Relaxed structures from a DFT study of these cases:
- an O vacancy with added H near the interface of amorphous Al2O3 on amorphous InGa3Zn2O8
- an O vacancy near the interface of amorphous Al2O3 on amorphous InGa3Zn2O8

They can include metastable forms and reference structures, such as a clean host or a free molecule. Learned potentials proposed many of the starting structures, and made any amorphous part.

A periodic cell (Al52Ga30HIn10O157Zn20, charge +1), relaxed in r2SCAN:
270
Lattice="11 0 0 0 11 0 0 0 25.3497" pbc="T T T"
Ga 8.34 3.907 0.234
O 7.854 9.386 0.222
O 0.258 9.89 0.282
In 2.468 3.901 0.477
Zn 7.577 0.349 0.741
Zn 3.577 0.673 0.695
O 5.559 7.182 0.703
Ga 9.564 9.084 0.939
Ga 5.508 5.226 0.982
Ga 3.408 7.335 1.024
O 5.759 3.19 1.22
O 3.651 5.462 1.183
O 8.926 5.454 1.172
O 1.485 7.716 1.208
In 10.959 6.176 1.266
O 8.945 2.81 1.609
O 2.962 2.277 1.688
Zn 10.889 2.845 1.713
O 3.277 10.082 1.719
O 0.335 0.968 1.768
Zn 1.421 9.708 1.904
O 8.965 10.552 2.139
O 6.254 0.347 2.18
O 0.782 4.437 2.315
O 9.84 7.79 2.33
Ga 6.014 2.088 2.627
O 5.988 5.514 2.807
Zn 8.273 6.409 2.772
O 3.907 7.811 2.795
O 7.222 8.007 3.065
Ga 10.267 0.362 3.178
Zn 8.662 3.684 3.269
Ga 5.598 7.288 3.352
Ga 3.832 9.843 3.445
Ga 2.808 2 3.47
In 7.265 10.014 3.478
O 0.363 9.819 3.602
O 4.629 2.535 3.872
O 7.263 2.451 3.938
Zn 4.758 4.569 3.909
O 0.927 6.699 3.854
Ga 10.696 8.059 3.959
O 2.849 0.326 4.122
Ga 1.255 4.796 4.076
O 10.003 1.866 4.269
O 8.708 5.246 4.3
Zn 2.766 7.127 4.34
O 5.398 9.759 4.398
O 1.739 2.937 4.588
O 3.092 5.205 4.676
O 8.666 10.687 4.91
O 2.932 8.902 5.049
Zn 1.588 10.341 5.128
Ga 8.307 1.531 5.202
O 5.153 7.223 5.175
Ga 5.484 2.449 5.566
O 5.901 4.258 5.617
O 10.031 7.999 5.637
O 0.516 4.698 5.826
Zn 10.709 2.899 5.858
Ga 4.6 8.853 5.982
O 6.653 1.141 6.106
In 7.813 4.995 6.21
Zn 4.807 5.845 6.405
O 8.754 2.873 6.487
In 2.437 3.862 6.535
Zn 10.753 6.33 6.593
O 4.043 2.431 6.737
In 9.132 9.582 6.683
O 0.554 10.303 6.694
O 4.53 10.451 6.999
O 7.098 9.169 7.204
O 0.959 2.451 7.435
Ga 6.31 10.811 7.382
O 9.194 5.748 7.487
O 1.35 7.057 7.459
O 6.324 6.008 7.639
O 3.646 5.087 7.742
Zn 1.528 0.586 7.758
O 4.222 8.053 7.791
Ga 0.869 8.749 7.764
O 8.869 0.265 8.062
Ga 4.45 1.921 8.448
In 8.042 2.22 8.459
O 10.126 8.86 8.462
O 6.134 1.168 8.694
Zn 2.908 6.712 8.679
Ga 3.867 9.79 8.687
In 6.196 7.824 8.763
O 3.152 0.749 8.909
Ga 5.466 4.829 8.933
O 2.031 9.544 8.901
O 7.141 3.996 9.088
Ga 0.381 2.74 9.205
Zn 8.791 5.127 9.246
O 9.657 3.221 9.509
O 5.5 9.703 9.629
O 0.259 0.884 9.718
O 4.525 3.298 9.659
O 1.646 3.959 9.787
Ga 9.607 10.93 9.76
O 4.879 6.301 9.943
Ga 9.521 7.904 9.896
O 7.8 7.318 9.967
Zn 1.91 0.059 10.371
O 10.092 6.234 10.355
Zn 6.312 0.238 10.559
O 8.222 0.989 10.554
O 2.158 6.95 10.599
Ga 3.105 3.356 10.809
O 9.828 9.475 10.964
In 0.799 5.424 11.124
O 3.021 9.836 11.316
O 2.47 1.778 11.534
In 9.149 2.587 11.627
Zn 7.869 6.306 11.713
Ga 4.456 6.372 11.736
Ga 2.236 8.314 11.872
O 5.333 1.054 12.037
O 0.015 3.531 11.95
O 3.54 4.689 12.03
O 8.254 4.465 12.133
O 6.104 6.9 12.381
Zn 3.688 0.206 12.512
O 10.313 1.118 12.823
Ga 1.095 1.592 12.805
Ga 9.886 9.098 12.799
O 8.535 7.835 12.946
O 3.525 7.481 12.957
O 0.676 8.343 12.974
O 0.674 5.648 13.249
Ga 6.197 1.905 13.375
O 1.979 0.095 13.501
Ga 6.766 8.249 13.488
O 8.046 2.142 13.614
O 6.005 3.714 13.652
Al 0.082 4.069 13.653
O 6.609 10.046 13.73
Al 7.849 4.104 13.815
Zn 4.118 4.159 13.758
O 1.317 2.887 14.074
Al 0.769 7.059 14.236
O 9.753 10.035 14.378
Ga 9.474 0.961 14.561
O 9.587 4.063 14.589
O 7.545 5.632 14.751
Al 3.799 7.51 14.781
O 4.261 5.719 15.026
O 5.552 1.384 15.087
O 5.813 7.634 15.05
O 3.389 9.306 15.08
Al 2.031 10.492 15.13
O 2.147 6.806 15.255
O 10.387 7.286 15.272
Al 6.52 10.87 15.256
O 3.346 3.447 15.506
Al 5.947 5.774 15.605
Al 8.833 6.487 15.68
Al 1.508 2.534 15.841
Al 10.001 8.994 15.838
O 8.117 0.368 15.88
O 10.588 1.918 15.882
Al 2.619 5.152 15.89
O 2.337 0.97 16.036
O 8.345 8.216 16.095
O 0.701 9.677 16.056
Al 4.864 2.719 16.154
O 0.926 4.305 16.154
Al 9.875 3.576 16.368
O 5.92 4.128 16.475
O 5.797 9.845 16.468
Al 6.634 8.252 16.675
Al 4.133 9.397 16.699
O 8.201 2.864 16.937
O 9.064 5.22 16.932
O 4.196 7.694 17.03
O 6.727 6.423 17.143
Al 8.083 1.198 17.453
Al 7.386 4.366 17.523
O 2.732 5.349 17.642
O 2.994 10.225 17.641
O 4.424 1.966 17.651
O 1.656 2.541 17.813
Al 1.248 9.644 17.774
Al 2.799 1.051 17.914
O 10.425 3.461 18.197
Al 1.246 4.38 18.182
Al 3.062 7.004 18.164
O 1.598 7.978 18.222
O 10.327 9.046 18.211
O 6.647 0.629 18.319
O 6.91 8.557 18.428
O 9.475 0.783 18.47
Al 0.04 1.793 18.538
O 0.124 5.792 18.513
O 0.997 0.201 18.609
Al 9.559 4.968 18.905
Al 7.167 6.839 18.85
Al 0.022 7.482 18.939
Al 5.248 1.578 19.201
O 8.933 6.876 19.345
Al 6.472 10.086 19.369
Al 9.556 10.229 19.367
O 3.517 0.953 19.663
O 4.838 9.357 19.707
O 3.556 6.825 19.83
O 1.856 4.321 20.043
O 6.062 2.955 20.136
O 6.013 6.377 20.076
O 8.044 10.044 20.228
O 0.535 1.891 20.268
H 8.98 6.909 20.315
Al 1.055 0.148 20.502
O 5.831 0.493 20.614
O 2.187 9.746 20.601
Al 6.046 4.689 20.66
O 9.808 4.708 20.652
O 0.277 7.47 20.67
Al 4.986 7.837 20.701
Al 3.861 10.491 20.683
Al 2.956 5.511 20.816
O 10.514 10.318 20.806
Al 1.35 3.065 21.222
O 4.354 4.582 21.408
Al 6.639 1.837 21.505
Al 0.136 5.799 21.567
Al 1.818 8.168 21.58
O 6.383 8.491 21.635
O 3.672 8.233 21.929
Al 7.676 9.567 21.906
O 8.314 2.355 21.999
O 7.215 4.889 22.046
O 1.876 6.271 21.972
Al 8.907 4.217 22.147
O 1.079 0.39 22.296
O 2.707 2.466 22.259
O 0.452 4.019 22.388
O 3.996 10.965 22.483
Al 10.694 10.179 22.622
Al 4.142 3.39 22.712
O 9.787 6.088 22.689
O 9.163 9.059 22.734
O 5.666 2.495 22.846
O 7.159 0.099 22.856
Al 2.544 0.832 23.06
O 0.881 8.822 23.052
O 5.046 6.367 23.388
Al 8.496 1.34 23.475
Al 6.628 5.778 23.485
Al 4.271 7.894 23.525
Al 9.29 7.483 23.577
Al 5.434 10.81 23.555
O 10.002 0.473 23.888
O 9.296 3.828 23.944
Al 0.064 3.959 24.085
O 7.629 7.112 24.087
O 5.44 9.143 24.154
O 4.055 3.485 24.46
O 2.136 0.557 24.714
O 2.933 8.003 24.657
Al 5.731 2.613 24.788
O 6.659 4.577 24.843
Al 1.107 8.377 24.802
O 5.144 0.884 24.91
O 7.561 1.926 24.868
O 0.939 5.168 24.999
O 10.323 7.688 24.999
O 0.519 2.588 25.09
Al 6.632 8.213 25.103
Al 0.426 0.747 25.25

A periodic cell (Al52Ga30HIn10O157Zn20, charge +1), relaxed in r2SCAN:
270
Lattice="11 0 0 0 11 0 0 0 25.3497" pbc="T T T"
O 7.84 9.367 0.218
Ga 8.308 3.937 0.284
O 0.268 9.904 0.29
In 2.495 3.89 0.433
Zn 7.509 0.309 0.645
Zn 3.601 0.671 0.703
O 5.552 7.161 0.657
Ga 9.561 9.095 0.936
Ga 5.511 5.228 0.96
Ga 3.398 7.322 1.03
O 8.92 5.5 1.122
O 5.804 3.212 1.193
O 3.653 5.45 1.173
O 1.485 7.729 1.22
In 10.965 6.194 1.266
O 8.98 2.85 1.617
O 2.993 2.289 1.68
Zn 10.922 2.873 1.716
O 3.28 10.083 1.724
O 0.349 0.996 1.775
Zn 1.425 9.704 1.918
O 8.968 10.562 2.118
O 6.258 0.362 2.159
O 0.775 4.472 2.324
O 9.842 7.797 2.331
Ga 6.031 2.103 2.611
O 5.991 5.524 2.791
Zn 8.273 6.406 2.768
O 3.916 7.805 2.789
O 7.223 8.013 3.042
Ga 10.26 0.376 3.168
Zn 8.706 3.658 3.316
Ga 5.606 7.294 3.36
In 7.273 10.025 3.449
Ga 2.818 2.015 3.463
Ga 3.839 9.857 3.45
O 0.36 9.835 3.606
O 7.269 2.45 3.937
O 4.643 2.547 3.858
Zn 4.763 4.583 3.903
O 0.93 6.72 3.874
Ga 10.69 8.074 3.965
O 2.854 0.342 4.121
Ga 1.26 4.815 4.082
O 9.993 1.884 4.267
O 8.708 5.252 4.299
Zn 2.771 7.142 4.342
O 5.412 9.761 4.387
O 1.748 2.954 4.577
O 3.099 5.221 4.678
O 8.666 10.69 4.902
O 2.946 8.918 5.042
Zn 1.594 10.353 5.132
Ga 8.3 1.526 5.212
O 5.166 7.229 5.181
Ga 5.483 2.456 5.561
O 5.899 4.267 5.612
O 10.016 8.002 5.64
O 0.515 4.703 5.827
Zn 10.697 2.911 5.872
Ga 4.614 8.861 5.983
O 6.645 1.144 6.107
In 7.804 5.004 6.213
Zn 4.795 5.853 6.411
O 8.746 2.874 6.492
In 2.433 3.864 6.537
Zn 10.748 6.336 6.596
O 4.043 2.44 6.733
In 9.121 9.586 6.686
O 0.547 10.304 6.691
O 4.529 10.458 6.996
O 7.087 9.173 7.201
O 0.952 2.458 7.44
Ga 6.308 10.818 7.393
O 9.191 5.742 7.489
O 1.339 7.065 7.465
O 6.313 6.011 7.646
O 3.634 5.095 7.746
Zn 1.507 0.586 7.773
O 4.215 8.057 7.791
Ga 0.855 8.754 7.772
O 8.854 0.267 8.066
Ga 4.442 1.929 8.448
In 8.037 2.227 8.474
O 10.114 8.873 8.477
O 6.126 1.179 8.699
Zn 2.893 6.716 8.695
Ga 3.859 9.797 8.68
In 6.186 7.829 8.77
O 3.146 0.753 8.908
Ga 5.455 4.836 8.943
O 2.024 9.553 8.899
O 7.132 4.004 9.098
Ga 0.373 2.745 9.213
Zn 8.781 5.135 9.254
O 9.65 3.226 9.522
O 5.494 9.714 9.623
O 0.254 0.883 9.711
O 4.51 3.304 9.661
O 1.629 3.964 9.807
Ga 9.601 10.927 9.765
Ga 9.514 7.913 9.918
O 4.864 6.309 9.952
O 7.791 7.324 9.974
Zn 1.908 0.061 10.379
O 10.077 6.237 10.369
Zn 6.302 0.243 10.565
O 8.216 0.992 10.556
O 2.124 6.952 10.61
Ga 3.093 3.357 10.819
O 9.825 9.48 10.985
In 0.776 5.422 11.156
O 3.006 9.827 11.324
O 2.457 1.776 11.538
In 9.14 2.583 11.647
Zn 7.874 6.307 11.726
Ga 4.459 6.371 11.752
Ga 2.218 8.308 11.892
O 5.324 1.048 12.048
O -0.001 3.53 11.981
O 3.538 4.689 12.038
O 8.251 4.465 12.154
O 6.105 6.893 12.399
Zn 3.679 0.194 12.523
O 10.302 1.095 12.829
Ga 1.081 1.582 12.811
Ga 9.881 9.105 12.829
O 3.521 7.479 12.963
O 8.533 7.836 12.954
O 0.663 8.337 13.007
O 0.648 5.649 13.281
Ga 6.195 1.895 13.385
O 1.968 0.086 13.504
Ga 6.769 8.239 13.51
O 8.042 2.131 13.625
O 6.007 3.705 13.661
Al 0.07 4.064 13.692
O 6.6 10.037 13.746
Al 7.84 4.106 13.835
Zn 4.127 4.153 13.761
O 1.3 2.868 14.083
Al 0.743 7.057 14.279
O 9.742 10.022 14.419
Ga 9.462 0.943 14.576
O 9.567 4.051 14.62
O 7.535 5.63 14.782
Al 3.788 7.508 14.787
O 4.259 5.718 15.026
O 5.544 1.378 15.095
O 5.798 7.629 15.072
O 3.379 9.304 15.081
Al 2.016 10.483 15.135
O 2.142 6.804 15.27
O 10.373 7.27 15.339
Al 6.505 10.863 15.271
O 3.349 3.434 15.495
Al 5.938 5.777 15.636
Al 8.812 6.474 15.737
Al 1.495 2.527 15.846
O 8.099 0.359 15.898
O 10.564 1.908 15.898
Al 2.625 5.141 15.881
Al 9.984 8.991 15.908
O 2.325 0.962 16.038
O 0.946 4.303 16.144
O 8.314 8.21 16.099
O 0.702 9.659 16.062
Al 4.854 2.709 16.16
Al 9.822 3.543 16.398
O 5.895 4.132 16.492
O 5.766 9.843 16.478
Al 6.609 8.258 16.679
Al 4.103 9.396 16.708
O 8.155 2.846 16.976
O 9.024 5.172 16.972
O 4.154 7.694 17.045
O 6.72 6.434 17.19
Al 8.06 1.18 17.475
Al 7.332 4.333 17.58
O 2.77 5.336 17.631
O 4.417 1.955 17.657
O 2.967 10.218 17.655
O 1.646 2.533 17.807
Al 1.21 9.641 17.793
Al 2.778 1.044 17.914
Al 2.97 7.016 18.143
O 10.415 3.469 18.197
Al 1.291 4.359 18.177
O 10.283 9.098 18.173
O 6.626 0.606 18.327
O 1.525 7.989 18.291
O 6.936 8.604 18.424
O 9.453 0.804 18.496
O 0.25 5.777 18.539
O 0.976 0.208 18.614
Al 0.021 1.803 18.55
Al 7.393 6.95 18.819
Al 9.642 5.059 18.877
Al 10.864 7.463 18.97
O 9.076 6.825 19.102
Al 5.236 1.546 19.21
H 5.241 6.235 19.307
Al 6.45 10.085 19.375
Al 9.534 10.249 19.381
O 3.473 0.974 19.664
O 4.802 9.332 19.687
O 3.647 6.768 19.768
O 6.006 6.367 19.922
O 1.94 4.263 20.02
O 6.133 2.787 20.193
O 8.022 10.075 20.248
O 0.528 1.899 20.273
Al 1.052 0.156 20.503
Al 6.206 4.523 20.549
O 5.732 0.399 20.594
O 9.857 4.728 20.625
O 2.192 9.762 20.616
O 0.241 7.505 20.704
Al 4.95 7.902 20.738
Al 3.874 10.53 20.674
Al 3.005 5.469 20.786
O 10.508 10.329 20.814
Al 1.381 3.057 21.209
O 4.458 4.554 21.315
Al 0.121 5.829 21.534
Al 6.69 1.629 21.6
Al 1.779 8.192 21.57
O 6.433 8.382 21.575
O 1.891 6.258 21.895
O 3.647 8.214 21.934
Al 7.655 9.553 21.915
O 8.355 2.365 21.982
O 7.261 4.92 21.975
Al 8.949 4.24 22.081
O 2.743 2.475 22.25
O 1.07 0.416 22.301
O 0.472 4.003 22.373
O 3.967 10.955 22.495
Al 10.675 10.215 22.634
Al 4.207 3.385 22.66
O 7.018 0.062 22.751
O 5.704 2.471 22.849
O 9.826 5.985 22.786
O 9.156 9.077 22.763
Al 2.541 0.849 23.059
O 0.872 8.843 23.061
O 5.032 6.336 23.335
Al 6.629 5.78 23.42
Al 4.247 7.854 23.53
Al 8.808 1.794 23.607
Al 9.304 7.469 23.559
Al 5.406 10.785 23.55
O 10.059 0.569 23.939
O 9.332 3.629 23.935
O 7.628 7.111 24.036
Al 0.109 3.995 24.068
O 5.429 9.105 24.122
O 4.09 3.493 24.421
O 2.161 0.571 24.72
O 2.917 7.978 24.658
Al 5.753 2.598 24.756
O 6.691 4.591 24.794
Al 1.101 8.392 24.806
O 5.176 0.861 24.924
O 7.573 1.945 24.872
O 0.954 5.205 24.993
O 10.321 7.702 24.995
O 0.588 2.632 25.095
Al 6.633 8.193 25.073
Al 0.463 0.766 25.271

A periodic cell (Al52Ga30HIn10O157Zn20, charge +1), relaxed in r2SCAN:
270
Lattice="11 0 0 0 11 0 0 0 25.3497" pbc="T T T"
O 7.83 9.381 0.23
Ga 8.306 3.924 0.305
O 0.249 9.899 0.286
In 2.462 3.901 0.496
Zn 7.512 0.316 0.663
Zn 3.577 0.669 0.7
O 5.549 7.197 0.725
Ga 9.552 9.091 0.935
Ga 5.494 5.234 0.988
Ga 3.409 7.35 1.015
O 5.775 3.191 1.224
O 3.642 5.472 1.18
O 8.938 5.474 1.154
O 1.485 7.729 1.202
In 10.969 6.194 1.262
O 8.962 2.822 1.635
O 2.971 2.271 1.7
Zn 10.903 2.857 1.726
O 3.27 10.078 1.724
O 0.339 0.981 1.778
Zn 1.414 9.701 1.908
O 8.961 10.553 2.131
O 6.251 0.346 2.167
O 0.797 4.451 2.313
O 9.84 7.792 2.329
Ga 6.016 2.081 2.63
O 5.986 5.513 2.809
Zn 8.278 6.399 2.78
O 3.901 7.811 2.799
O 7.23 7.997 3.081
Ga 10.257 0.362 3.174
Zn 8.688 3.646 3.326
Ga 5.597 7.291 3.35
Ga 3.829 9.839 3.45
Ga 2.811 1.995 3.481
In 7.268 10.014 3.458
O 0.358 9.822 3.606
O 4.632 2.533 3.878
Zn 4.763 4.569 3.921
O 0.925 6.702 3.859
O 7.256 2.434 3.955
Ga 10.69 8.062 3.963
O 2.849 0.322 4.134
Ga 1.259 4.799 4.081
O 9.99 1.87 4.271
O 8.709 5.238 4.309
Zn 2.766 7.126 4.341
O 5.402 9.753 4.391
O 1.736 2.937 4.589
O 3.092 5.204 4.683
O 8.662 10.678 4.911
O 2.934 8.899 5.056
Zn 1.585 10.332 5.135
Ga 8.301 1.514 5.221
O 5.154 7.218 5.178
Ga 5.488 2.443 5.571
O 5.9 4.256 5.626
O 10.027 7.994 5.644
O 0.514 4.696 5.829
Zn 10.706 2.897 5.867
Ga 4.607 8.849 5.982
O 6.65 1.135 6.126
In 7.806 4.993 6.222
Zn 4.801 5.848 6.417
O 8.753 2.867 6.496
In 2.435 3.858 6.542
Zn 10.746 6.324 6.596
O 4.044 2.431 6.74
In 9.123 9.574 6.688
O 0.542 10.295 6.698
O 4.533 10.443 7.001
O 7.093 9.157 7.21
O 0.956 2.445 7.44
Ga 6.311 10.801 7.402
O 9.187 5.748 7.496
O 1.331 7.053 7.477
O 6.317 6.003 7.653
Zn 1.518 0.578 7.762
O 3.639 5.088 7.752
O 4.217 8.043 7.798
Ga 0.853 8.745 7.776
O 8.853 0.255 8.066
Ga 4.446 1.917 8.453
In 8.038 2.212 8.47
O 10.114 8.876 8.492
O 6.128 1.165 8.707
Zn 2.896 6.71 8.688
Ga 3.862 9.783 8.684
In 6.19 7.818 8.774
O 3.149 0.741 8.905
Ga 5.462 4.825 8.948
O 2.026 9.54 8.899
O 7.138 3.991 9.095
Ga 0.378 2.729 9.213
Zn 8.792 5.113 9.253
O 9.654 3.212 9.514
O 5.499 9.702 9.625
O 0.254 0.869 9.716
O 4.519 3.292 9.666
O 1.641 3.95 9.791
Ga 9.604 10.907 9.764
Ga 9.51 7.903 9.924
O 4.887 6.297 9.968
O 7.785 7.329 9.999
Zn 1.911 0.048 10.37
O 10.076 6.227 10.365
Zn 6.313 0.23 10.564
O 8.223 0.978 10.557
O 2.143 6.942 10.604
Ga 3.096 3.345 10.816
O 9.81 9.466 11
In 0.787 5.416 11.128
O 3.018 9.816 11.313
O 2.468 1.757 11.529
In 9.15 2.571 11.638
Zn 7.865 6.291 11.724
Ga 4.462 6.359 11.76
O 0.012 3.523 11.945
Ga 2.227 8.3 11.882
O 3.538 4.677 12.037
O 5.337 1.026 12.052
O 8.242 4.449 12.143
O 6.106 6.865 12.437
Zn 3.694 0.176 12.515
O 10.315 1.09 12.825
Ga 1.098 1.552 12.804
Ga 9.88 9.088 12.842
O 3.523 7.473 12.968
O 8.541 7.801 12.99
O 0.67 8.332 12.987
O 0.669 5.643 13.256
Ga 6.199 1.875 13.391
O 1.988 0.064 13.505
Ga 6.775 8.222 13.527
O 8.047 2.114 13.615
Al 0.101 4.05 13.649
O 6.007 3.684 13.663
Zn 4.125 4.135 13.757
Al 7.853 4.072 13.825
O 6.595 10.013 13.762
O 1.333 2.857 14.053
Al 0.75 7.053 14.251
O 9.753 10.017 14.427
Ga 9.478 0.936 14.572
O 9.598 4.031 14.564
O 7.538 5.566 14.834
Al 3.77 7.495 14.799
O 4.241 5.706 15.016
O 5.546 1.362 15.104
O 5.825 7.595 15.106
O 3.401 9.288 15.093
Al 2.043 10.472 15.139
O 2.129 6.791 15.265
O 10.392 7.294 15.314
Al 6.512 10.846 15.286
O 3.337 3.429 15.496
Al 5.906 5.78 15.636
Al 8.843 6.498 15.693
Al 1.524 2.505 15.824
O 8.108 0.361 15.889
O 10.611 1.888 15.873
Al 2.597 5.129 15.877
Al 10.003 9 15.934
O 2.365 0.952 16.034
O 0.906 4.274 16.109
O 8.322 8.203 16.09
O 0.726 9.662 16.06
Al 4.844 2.696 16.158
Al 9.951 3.57 16.341
O 5.886 4.118 16.48
O 5.787 9.816 16.494
Al 6.638 8.224 16.702
Al 4.123 9.368 16.727
O 8.219 2.879 16.863
O 9.13 5.192 16.898
O 4.156 7.659 17.038
O 6.792 6.334 17.226
Al 7.458 4.434 17.262
Al 8.072 1.231 17.439
O 2.741 5.312 17.621
O 4.402 1.978 17.666
O 2.985 10.206 17.662
O 1.651 2.525 17.795
Al 1.235 9.625 17.789
Al 2.789 1.036 17.921
O 10.263 9.093 18.128
O 10.424 3.462 18.19
Al 1.297 4.337 18.222
Al 2.986 6.981 18.163
O 6.633 0.677 18.303
O 1.519 7.964 18.265
O 6.909 8.591 18.432
O 9.452 0.815 18.466
Al 0.026 1.793 18.532
O 0.977 0.195 18.599
O 0.253 5.759 18.564
H 7.799 4.528 18.89
Al 9.641 5.043 18.857
Al 7.317 6.955 18.93
Al 10.839 7.451 18.942
O 9.037 6.787 19.047
Al 5.234 1.633 19.22
Al 6.441 10.132 19.348
Al 9.52 10.253 19.349
O 3.472 0.974 19.669
O 4.825 9.347 19.692
O 3.593 6.767 19.796
O 1.926 4.247 20.04
O 6.099 6.268 20.008
O 6.083 2.974 20.172
O 8.007 10.083 20.219
O 0.522 1.889 20.258
Al 1.039 0.145 20.489
O 5.762 0.5 20.568
O 9.787 4.738 20.62
Al 4.987 7.799 20.648
O 2.178 9.751 20.599
O 0.197 7.521 20.678
Al 3.857 10.505 20.661
Al 5.99 4.663 20.777
Al 2.934 5.501 20.814
O 10.489 10.325 20.786
Al 1.345 3.045 21.227
O 4.32 4.598 21.478
Al 0.05 5.855 21.518
Al 6.664 1.711 21.598
Al 1.772 8.178 21.551
O 6.405 8.403 21.574
O 1.806 6.268 21.913
O 3.656 8.173 21.89
Al 7.628 9.571 21.895
O 8.329 2.39 21.984
Al 8.914 4.258 22.108
O 7.212 4.892 22.094
O 1.047 0.397 22.286
O 2.687 2.456 22.292
O 0.405 3.989 22.367
O 3.961 10.944 22.474
Al 10.652 10.205 22.613
O 7.01 0.093 22.741
Al 4.122 3.37 22.749
O 9.13 9.086 22.75
O 9.769 5.998 22.776
O 5.657 2.501 22.861
O 0.854 8.839 23.043
Al 2.518 0.809 23.055
O 5.035 6.355 23.438
Al 6.626 5.795 23.511
Al 4.247 7.881 23.497
Al 5.403 10.795 23.538
Al 8.773 1.783 23.604
Al 9.279 7.486 23.563
O 10.037 0.569 23.929
O 9.31 3.626 23.957
Al 0.093 3.971 24.074
O 7.623 7.129 24.093
O 5.422 9.123 24.125
O 4.055 3.473 24.494
O 2.917 8.008 24.64
O 2.138 0.542 24.716
Al 5.725 2.589 24.793
Al 1.095 8.395 24.79
O 5.149 0.857 24.918
O 7.547 1.947 24.88
O 6.68 4.604 24.871
O 0.937 5.189 24.99
O 10.313 7.701 24.989
O 0.57 2.615 25.106
Al 6.608 8.216 25.097
Al 0.442 0.756 25.268
